Relaxed structures from a DFT study of interstitial Cr at the Frank partial of interstitial type in Si (Fd-3m)

They can include metastable forms and reference structures, such as a clean host or a free molecule. Learned potentials proposed many of the starting structures, and made any amorphous part.

The defect in the dipole's cell (CrSi624, net moment 4 μB), relaxed in r2SCAN:
625
Lattice="20.0514 -20.3168 -0.0005 20.2121 20.3168 -0.0013 0 0 15.3992" pbc="T T T"
Si 25.361 -12.398 0.018
Si 18.653 -9.759 0.018
Si 14.12 -9.162 0.005
Si 20.901 -9.011 0.037
Si 14.138 -6.771 0.042
Si 25.562 6.797 0.034
Si 18.801 9.019 0.036
Si 25.581 9.188 -0.002
Si 21.049 9.771 0.015
Si 14.338 12.399 0.019
Si 25.375 -10.055 0.055
Si 27.66 -9.528 0.098
Si 27.656 -7.147 0.111
Si 20.926 -6.66 0.074
Si 29.924 -6.585 0.11
Si 23.204 -5.973 0.093
Si 16.373 -5.899 0.065
Si 23.249 -3.596 0.13
Si 16.387 -3.52 0.115
Si 11.803 -2.813 0.119
Si 18.666 -2.739 0.122
Si 21.041 2.75 0.12
Si 27.892 2.853 0.103
Si 23.319 3.534 0.109
Si 16.456 3.601 0.135
Si 23.331 5.915 0.06
Si 16.499 5.977 0.095
Si 9.781 6.554 0.128
Si 18.777 6.668 0.074
Si 12.048 7.127 0.111
Si 12.046 9.504 0.089
Si 14.326 10.053 0.056
Si 29.953 -4.199 0.153
Si 25.536 -2.888 0.157
Si 18.713 -0.367 0.183
Si 20.987 0.378 0.177
Si 14.17 2.889 0.163
Si 9.762 4.159 0.174
Si 25.503 -0.465 0.256
Si 14.18 0.469 0.275
Si 11.919 -0.298 0.424
Si 27.745 0.34 0.351
Si 8.302 -1.34 1.473
Si 31.352 1.364 1.482
Si 6.014 -1.137 1.599
Si 33.646 1.151 1.625
Si 33.675 -1.114 1.688
Si 5.957 1.124 1.657
Si 3.848 1.953 1.742
Si 37.816 1.98 1.739
Si 22.084 18.348 1.735
Si 19.749 -19.148 1.755
Si 17.564 -15.995 1.841
Si 6.387 -4.765 1.841
Si 8.506 -3.635 1.841
Si 35.799 -1.938 1.761
Si 31.189 3.667 1.847
Si 33.311 4.791 1.844
Si 22.131 16.007 1.836
Si 19.936 19.157 1.756
Si 24.121 -16.065 1.871
Si 19.759 -15.205 1.858
Si 26.444 -13.258 1.942
Si 13.084 -13.2 1.871
Si 19.757 -12.874 1.899
Si 15.268 -12.228 1.891
Si 21.991 -12.148 1.919
Si 15.277 -9.871 1.927
Si 10.812 -9.569 1.892
Si 17.506 -9.017 1.946
Si 10.859 -7.191 1.888
Si 33.335 -4.729 1.893
Si 35.627 -4.245 1.868
Si 6.365 4.734 1.897
Si 28.842 7.223 1.887
Si 22.197 9.032 1.943
Si 28.889 9.6 1.89
Si 24.424 9.892 1.922
Si 17.707 12.153 1.918
Si 24.432 12.249 1.886
Si 19.94 12.884 1.896
Si 26.615 13.226 1.866
Si 13.253 13.257 1.946
Si 19.936 15.215 1.855
Si 28.742 -10.452 2.025
Si 22.012 -9.814 1.959
Si 24.286 -9.191 1.981
Si 31.011 -7.539 2.01
Si 24.307 -6.828 2.014
Si 17.524 -6.656 1.986
Si 26.585 -6.21 2.036
Si 12.981 -6.03 1.97
Si 19.786 -5.882 2.003
Si 12.971 -3.594 2.034
Si 19.819 -3.518 2.043
Si 15.233 -2.738 2.047
Si 24.474 2.754 2.041
Si 19.888 3.529 2.042
Si 26.731 3.63 2.025
Si 19.919 5.893 2.002
Si 26.719 6.063 1.962
Si 13.114 6.198 2.042
Si 22.181 6.67 1.983
Si 15.392 6.823 2.017
Si 8.697 7.487 2.038
Si 15.413 9.187 1.982
Si 17.688 9.817 1.958
Si 10.965 10.409 2.016
Si 26.628 -3.805 2.073
Si 28.92 -3.259 2.101
Si 22.107 -2.787 2.058
Si 22.124 -0.41 2.108
Si 17.575 0.42 2.117
Si 17.6 2.797 2.062
Si 10.796 3.152 2.134
Si 13.076 3.793 2.079
Si 15.309 -0.343 2.173
Si 24.384 0.356 2.157
Si 28.77 -0.541 2.353
Si 10.881 0.715 2.424
Si 8.83 -0.071 3.335
Si 5.035 -1.926 3.546
Si 30.85 0.274 3.452
Si 32.474 -1.561 3.629
Si 2.88 -1.16 3.65
Si 7.157 1.593 3.576
Si 34.654 1.946 3.558
Si 20.761 -18.345 3.684
Si 36.83 -1.14 3.671
Si 2.847 1.153 3.666
Si 36.808 1.174 3.651
Si 18.918 18.355 3.683
Si 20.833 -16.004 3.778
Si 23.049 -15.268 3.798
Si 16.471 -15.226 3.772
Si 23.078 -12.956 3.841
Si 16.435 -12.903 3.812
Si 18.648 -12.098 3.828
Si 11.959 -10.224 3.819
Si 9.71 -6.538 3.804
Si 5.183 -4.215 3.757
Si 9.73 -4.149 3.788
Si 32.229 -3.89 3.817
Si 7.449 3.878 3.82
Si 29.982 4.191 3.805
Si 34.513 4.238 3.76
Si 29.991 6.576 3.805
Si 32.129 7.731 3.8
Si 27.742 10.255 3.817
Si 21.052 12.112 3.825
Si 27.786 12.618 3.796
Si 23.264 12.922 3.807
Si 16.616 12.958 3.84
Si 23.227 15.243 3.766
Si 16.644 15.273 3.797
Si 18.859 16.012 3.775
Si 25.357 -12.405 3.868
Si 25.367 -10.065 3.905
Si 18.654 -9.757 3.868
Si 27.651 -9.544 3.948
Si 14.121 -9.161 3.855
Si 20.903 -9.01 3.887
Si 14.138 -6.77 3.892
Si 20.928 -6.658 3.924
Si 23.208 -5.971 3.942
Si 16.374 -5.898 3.915
Si 23.332 5.915 3.912
Si 16.499 5.977 3.946
Si 18.777 6.668 3.924
Si 25.564 6.795 3.888
Si 18.801 9.019 3.886
Si 25.582 9.186 3.85
Si 12.046 9.508 3.947
Si 21.049 9.771 3.865
Si 14.326 10.052 3.906
Si 14.338 12.397 3.87
Si 27.633 -7.166 3.96
Si 29.92 -6.706 3.974
Si 29.929 -4.378 3.96
Si 23.255 -3.592 3.978
Si 16.388 -3.519 3.964
Si 25.542 -2.878 4.001
Si 11.803 -2.813 3.969
Si 18.666 -2.739 3.972
Si 18.715 -0.366 4.034
Si 20.989 0.378 4.03
Si 21.041 2.75 3.971
Si 14.17 2.889 4.013
Si 27.898 2.885 3.97
Si 23.319 3.534 3.961
Si 16.456 3.601 3.985
Si 9.761 4.159 4.025
Si 9.781 6.555 3.979
Si 12.047 7.13 3.965
Cr 29.874 -1.888 4.057
Si 25.519 -0.451 4.099
Si 14.18 0.469 4.126
Si 27.749 0.399 4.245
Si 11.918 -0.298 4.274
Si 8.301 -1.34 5.323
Si 6.013 -1.137 5.448
Si 31.464 1.472 5.414
Si 33.719 -1.107 5.537
Si 5.956 1.124 5.506
Si 33.725 1.16 5.484
Si 19.748 -19.147 5.604
Si 35.832 -1.942 5.598
Si 3.846 1.953 5.591
Si 37.815 1.981 5.588
Si 22.084 18.349 5.583
Si 19.935 19.158 5.603
Si 24.12 -16.065 5.721
Si 17.564 -15.994 5.691
Si 19.759 -15.204 5.707
Si 13.097 -13.177 5.724
Si 19.757 -12.873 5.749
Si 15.279 -12.216 5.742
Si 10.813 -9.569 5.744
Si 10.859 -7.191 5.739
Si 6.387 -4.765 5.691
Si 33.324 -4.73 5.747
Si 35.621 -4.244 5.716
Si 8.506 -3.634 5.69
Si 31.215 3.742 5.725
Si 6.365 4.734 5.748
Si 33.336 4.823 5.7
Si 28.842 7.224 5.742
Si 28.889 9.601 5.742
Si 24.432 12.249 5.736
Si 19.94 12.884 5.746
Si 26.615 13.226 5.716
Si 19.936 15.215 5.704
Si 22.13 16.008 5.685
Si 26.444 -13.258 5.793
Si 21.991 -12.148 5.769
Si 15.282 -9.862 5.777
Si 22.012 -9.813 5.809
Si 24.287 -9.191 5.832
Si 17.51 -9.013 5.797
Si 17.526 -6.653 5.836
Si 12.982 -6.03 5.821
Si 26.718 6.065 5.822
Si 22.181 6.67 5.833
Si 22.197 9.032 5.793
Si 15.413 9.187 5.833
Si 17.687 9.818 5.808
Si 24.424 9.893 5.773
Si 17.707 12.153 5.768
Si 13.254 13.256 5.794
Si 28.744 -10.452 5.879
Si 31.015 -7.542 5.906
Si 24.306 -6.828 5.864
Si 26.584 -6.215 5.89
Si 19.788 -5.88 5.853
Si 26.612 -3.809 5.919
Si 12.972 -3.595 5.884
Si 19.822 -3.517 5.892
Si 22.11 -2.786 5.907
Si 15.233 -2.738 5.897
Si 17.601 2.796 5.912
Si 24.475 2.752 5.892
Si 19.888 3.529 5.892
Si 26.728 3.633 5.887
Si 13.075 3.793 5.929
Si 19.92 5.893 5.852
Si 13.113 6.198 5.894
Si 15.392 6.823 5.868
Si 8.697 7.487 5.889
Si 10.966 10.407 5.886
Si 28.9 -3.252 5.956
Si 22.131 -0.409 5.961
Si 15.31 -0.343 6.023
Si 17.576 0.42 5.968
Si 24.396 0.353 6.005
Si 10.796 3.151 5.984
Si 28.905 -0.664 6.161
Si 10.88 0.714 6.274
Si 8.828 -0.071 7.185
Si 30.886 0.148 7.219
Si 5.034 -1.926 7.395
Si 7.155 1.593 7.426
Si 34.69 1.951 7.428
Si 20.761 -18.344 7.534
Si 32.521 -1.561 7.457
Si 2.878 -1.159 7.499
Si 36.841 -1.142 7.521
Si 2.846 1.153 7.516
Si 36.835 1.172 7.516
Si 18.926 18.354 7.534
Si 20.834 -16.002 7.628
Si 23.051 -15.265 7.648
Si 16.478 -15.222 7.625
Si 5.183 -4.214 7.606
Si 9.73 -4.149 7.638
Si 34.523 4.241 7.616
Si 27.786 12.619 7.646
Si 23.227 15.243 7.615
Si 16.642 15.273 7.645
Si 18.859 16.011 7.624
Si 23.082 -12.951 7.691
Si 16.439 -12.9 7.664
Si 25.362 -12.396 7.719
Si 18.651 -12.096 7.679
Si 11.959 -10.223 7.671
Si 18.655 -9.756 7.719
Si 14.122 -9.16 7.706
Si 20.903 -9.01 7.738
Si 14.139 -6.769 7.743
Si 9.71 -6.538 7.654
Si 32.255 -3.858 7.667
Si 7.448 3.877 7.67
Si 29.967 4.198 7.66
Si 29.987 6.582 7.664
Si 25.562 6.799 7.742
Si 32.128 7.732 7.652
Si 18.801 9.019 7.735
Si 25.58 9.189 7.703
Si 21.048 9.771 7.715
Si 27.742 10.256 7.668
Si 21.052 12.112 7.674
Si 14.339 12.397 7.719
Si 23.264 12.922 7.657
Si 16.617 12.958 7.69
Si 25.377 -10.053 7.755
Si 27.662 -9.526 7.798
Si 27.657 -7.143 7.812
Si 20.927 -6.659 7.775
Si 29.924 -6.573 7.824
Si 23.206 -5.973 7.793
Si 16.374 -5.898 7.765
Si 23.25 -3.596 7.829
Si 16.389 -3.519 7.814
Si 11.803 -2.813 7.819
Si 18.668 -2.739 7.822
Si 21.042 2.75 7.821
Si 27.911 2.822 7.801
Si 23.319 3.532 7.809
Si 16.456 3.601 7.835
Si 23.331 5.914 7.762
Si 16.499 5.977 7.796
Si 9.781 6.554 7.83
Si 18.777 6.668 7.774
Si 12.048 7.125 7.82
Si 12.047 9.501 7.806
Si 14.326 10.052 7.756
Si 29.953 -4.178 7.861
Si 25.536 -2.89 7.855
Si 25.541 -0.467 7.944
Si 18.717 -0.367 7.885
Si 20.993 0.377 7.88
Si 14.17 2.888 7.863
Si 9.761 4.158 7.875
Si 14.179 0.468 7.975
Si 11.918 -0.298 8.124
Si 27.821 0.275 8.051
Si 8.298 -1.34 9.173
Si 31.416 1.388 9.203
Si 6.009 -1.137 9.299
Si 33.698 1.159 9.323
Si 35.846 -1.943 9.448
Si 33.74 -1.104 9.377
Si 5.954 1.124 9.357
Si 3.844 1.954 9.442
Si 22.086 18.349 9.435
Si 19.759 -19.148 9.461
Si 17.569 -15.992 9.544
Si 6.387 -4.764 9.541
Si 8.506 -3.634 9.54
Si 37.83 1.982 9.451
Si 33.319 4.798 9.549
Si 22.131 16.008 9.535
Si 19.939 19.158 9.455
Si 24.121 -16.064 9.571
Si 19.763 -15.202 9.559
Si 26.446 -13.255 9.643
Si 13.089 -13.196 9.573
Si 19.761 -12.871 9.6
Si 15.272 -12.225 9.592
Si 21.995 -12.145 9.62
Si 15.279 -9.869 9.627
Si 10.812 -9.568 9.595
Si 17.508 -9.016 9.647
Si 10.859 -7.191 9.589
Si 33.333 -4.728 9.594
Si 35.627 -4.244 9.569
Si 31.201 3.679 9.554
Si 6.365 4.736 9.598
Si 28.838 7.228 9.595
Si 22.196 9.033 9.643
Si 28.887 9.604 9.595
Si 24.422 9.896 9.623
Si 17.707 12.154 9.617
Si 24.431 12.252 9.586
Si 19.941 12.884 9.596
Si 26.614 13.228 9.566
Si 13.254 13.26 9.641
Si 19.936 15.215 9.553
Si 28.745 -10.446 9.727
Si 22.016 -9.809 9.659
Si 24.291 -9.184 9.682
Si 31.006 -7.505 9.733
Si 24.313 -6.821 9.715
Si 17.524 -6.655 9.686
Si 26.593 -6.204 9.739
Si 12.981 -6.03 9.671
Si 19.787 -5.881 9.703
Si 12.971 -3.595 9.734
Si 19.82 -3.518 9.743
Si 15.233 -2.738 9.746
Si 24.478 2.748 9.738
Si 19.887 3.529 9.741
Si 26.739 3.605 9.719
Si 19.919 5.893 9.702
Si 26.724 6.049 9.663
Si 13.115 6.194 9.745
Si 22.18 6.671 9.682
Si 15.392 6.823 9.717
Si 8.698 7.491 9.739
Si 15.414 9.187 9.682
Si 17.688 9.818 9.658
Si 10.961 10.433 9.726
Si 26.631 -3.796 9.771
Si 28.91 -3.157 9.815
Si 22.109 -2.788 9.758
Si 22.141 -0.411 9.808
Si 24.412 0.35 9.849
Si 17.575 0.42 9.817
Si 17.6 2.796 9.762
Si 10.796 3.151 9.834
Si 13.076 3.79 9.78
Si 15.309 -0.344 9.872
Si 28.841 -0.713 10.083
Si 10.88 0.714 10.124
Si 8.828 -0.071 11.034
Si 30.869 0.09 11.04
Si 5.032 -1.926 11.248
Si 32.536 -1.579 11.292
Si 7.156 1.594 11.275
Si 34.665 1.946 11.27
Si 20.765 -18.344 11.392
Si 2.875 -1.159 11.353
Si 36.843 -1.142 11.374
Si 2.849 1.153 11.37
Si 36.817 1.172 11.361
Si 18.928 18.354 11.386
Si 20.836 -16.002 11.479
Si 23.052 -15.264 11.499
Si 16.474 -15.225 11.474
Si 23.083 -12.951 11.542
Si 16.437 -12.903 11.513
Si 18.649 -12.098 11.529
Si 11.959 -10.228 11.52
Si 9.71 -6.537 11.504
Si 5.182 -4.214 11.457
Si 9.73 -4.148 11.488
Si 32.25 -3.87 11.515
Si 7.449 3.878 11.519
Si 29.97 4.178 11.496
Si 34.517 4.236 11.465
Si 29.99 6.567 11.506
Si 32.127 7.725 11.5
Si 25.581 9.185 11.548
Si 27.74 10.259 11.518
Si 21.052 12.113 11.525
Si 27.785 12.621 11.496
Si 23.263 12.924 11.507
Si 16.617 12.958 11.539
Si 23.226 15.244 11.466
Si 16.647 15.272 11.495
Si 18.862 16.012 11.475
Si 25.363 -12.395 11.568
Si 25.378 -10.052 11.605
Si 18.655 -9.757 11.568
Si 27.662 -9.524 11.647
Si 14.12 -9.162 11.555
Si 20.903 -9.01 11.587
Si 14.138 -6.771 11.592
Si 20.928 -6.659 11.624
Si 23.207 -5.972 11.643
Si 16.373 -5.899 11.615
Si 23.331 5.913 11.609
Si 16.499 5.977 11.645
Si 18.777 6.669 11.624
Si 25.564 6.792 11.583
Si 18.801 9.02 11.585
Si 12.044 9.512 11.645
Si 21.048 9.772 11.565
Si 14.326 10.053 11.604
Si 14.339 12.398 11.566
Si 27.659 -7.142 11.661
Si 29.924 -6.567 11.669
Si 29.939 -4.17 11.708
Si 23.251 -3.595 11.68
Si 16.387 -3.519 11.664
Si 25.538 -2.888 11.705
Si 11.803 -2.813 11.669
Si 18.666 -2.739 11.672
Si 18.717 -0.367 11.732
Si 20.994 0.376 11.725
Si 21.041 2.749 11.669
Si 27.902 2.829 11.658
Si 14.171 2.886 11.713
Si 23.319 3.531 11.655
Si 16.456 3.601 11.684
Si 9.761 4.159 11.724
Si 9.781 6.556 11.678
Si 12.047 7.132 11.663
Si 25.53 -0.464 11.807
Si 14.179 0.467 11.825
Si 27.792 0.304 11.937
Si 11.918 -0.298 11.973
Si 8.3 -1.339 13.022
Si 31.387 1.355 13.037
Si 6.013 -1.136 13.149
Si 33.731 -1.111 13.224
Si 5.959 1.124 13.207
Si 33.675 1.151 13.166
Si 19.747 -19.148 13.311
Si 35.84 -1.944 13.299
Si 3.85 1.954 13.293
Si 37.812 1.979 13.299
Si 22.08 18.35 13.289
Si 19.93 19.158 13.312
Si 24.122 -16.063 13.42
Si 17.565 -15.995 13.393
Si 19.76 -15.204 13.408
Si 13.085 -13.204 13.422
Si 19.758 -12.873 13.449
Si 15.268 -12.229 13.441
Si 10.812 -9.569 13.443
Si 10.859 -7.191 13.438
Si 6.387 -4.764 13.391
Si 33.335 -4.735 13.439
Si 35.628 -4.246 13.417
Si 8.506 -3.634 13.39
Si 31.193 3.655 13.396
Si 6.366 4.736 13.447
Si 33.312 4.787 13.396
Si 28.84 7.222 13.438
Si 28.888 9.6 13.441
Si 24.432 12.25 13.434
Si 19.94 12.884 13.446
Si 26.614 13.228 13.416
Si 19.938 15.215 13.404
Si 22.131 16.009 13.386
Si 26.446 -13.256 13.492
Si 21.993 -12.146 13.469
Si 15.277 -9.872 13.477
Si 22.015 -9.811 13.509
Si 24.29 -9.185 13.531
Si 17.506 -9.018 13.496
Si 17.523 -6.657 13.536
Si 12.981 -6.031 13.52
Si 26.719 6.057 13.511
Si 22.181 6.67 13.531
Si 22.197 9.032 13.492
Si 15.413 9.188 13.531
Si 17.688 9.818 13.508
Si 24.424 9.893 13.47
Si 17.707 12.154 13.468
Si 13.255 13.255 13.49
Si 28.744 -10.447 13.575
Si 31.007 -7.512 13.575
Si 24.312 -6.822 13.565
Si 26.592 -6.206 13.589
Si 19.785 -5.883 13.552
Si 26.629 -3.798 13.622
Si 12.971 -3.595 13.584
Si 19.818 -3.519 13.592
Si 22.106 -2.789 13.607
Si 15.233 -2.738 13.596
Si 17.601 2.796 13.611
Si 24.471 2.751 13.588
Si 19.889 3.529 13.591
Si 26.727 3.621 13.566
Si 13.076 3.792 13.627
Si 19.919 5.893 13.551
Si 13.114 6.196 13.59
Si 15.392 6.824 13.567
Si 8.698 7.491 13.588
Si 10.962 10.428 13.57
Si 28.91 -3.165 13.673
Si 22.127 -0.412 13.658
Si 15.31 -0.344 13.722
Si 17.576 0.42 13.665
Si 24.391 0.353 13.7
Si 10.796 3.151 13.683
Si 28.816 -0.719 13.944
Si 10.881 0.714 13.973
Si 8.83 -0.072 14.885
Si 30.845 0.074 14.892
Si 5.035 -1.926 15.096
Si 32.517 -1.587 15.135
Si 7.158 1.593 15.126
Si 34.64 1.936 15.121
Si 20.764 -18.344 15.236
Si 2.88 -1.159 15.201
Si 36.819 -1.144 15.235
Si 2.849 1.153 15.216
Si 36.798 1.17 15.211
Si 18.911 18.355 15.242
Si 20.835 -16.002 15.328
Si 23.052 -15.265 15.348
Si 16.469 -15.229 15.322
Si 5.183 -4.214 15.307
Si 9.73 -4.148 15.338
Si 29.969 4.181 15.34
Si 34.512 4.229 15.312
Si 32.126 7.727 15.348
Si 27.786 12.619 15.345
Si 23.227 15.243 15.316
Si 16.646 15.273 15.346
Si 18.86 16.012 15.325
Si 23.082 -12.952 15.391
Si 16.433 -12.906 15.362
Si 18.646 -12.1 15.377
Si 11.959 -10.227 15.368
Si 9.71 -6.537 15.353
Si 32.256 -3.88 15.361
Si 7.449 3.878 15.369
Si 29.99 6.57 15.352
Si 27.741 10.256 15.366
Si 21.052 12.112 15.374
Si 23.264 12.921 15.356
Si 16.616 12.958 15.39
